Relaxed structures from a DFT study of gaseous Se(vinyl)Cl; name: chloro(vinyl)selenium

They can include metastable forms and fragments. An ion may have rearranged or come apart. Learned potentials proposed many of the starting structures.

The neutral form of Se(vinyl)Cl (2 C, 1 Cl, 3 H and 1 Se atoms, singlet), relaxed in ωB97X-D3(BJ):
7
pbc="F F F"
Se 0.316 -1.493 -1.196
C -0.113 0.733 0.604
C 0.709 -0.162 0.084
H -1.157 0.789 0.323
H 0.254 1.442 1.337
H 1.758 -0.218 0.364
Cl -1.768 -1.091 -1.516

The cation of Se(vinyl)Cl (2 C, 1 Cl, 3 H and 1 Se atoms, charge +1, doublet), relaxed in ωB97X-D3(BJ):
7
pbc="F F F"
Se 1.488 0.678 0.421
C -1.121 0.417 -0.365
C -0.026 -0.277 0.006
H -1.138 1.501 -0.425
H -2.037 -0.108 -0.618
H 0.027 -1.358 0.076
Cl 2.807 -0.853 0.905

The anion of Se(vinyl)Cl (2 C, 1 Cl, 3 H and 1 Se atoms, charge -1, doublet), relaxed in ωB97X-D3(BJ):
7
pbc="F F F"
Se 1.017 0.853 1.305
C -0.301 0.382 -1.218
C -0.023 -0.039 0.016
H 0.073 1.326 -1.605
H -0.919 -0.219 -1.88
H -0.405 -0.987 0.384
Cl 0.558 -1.316 2.997
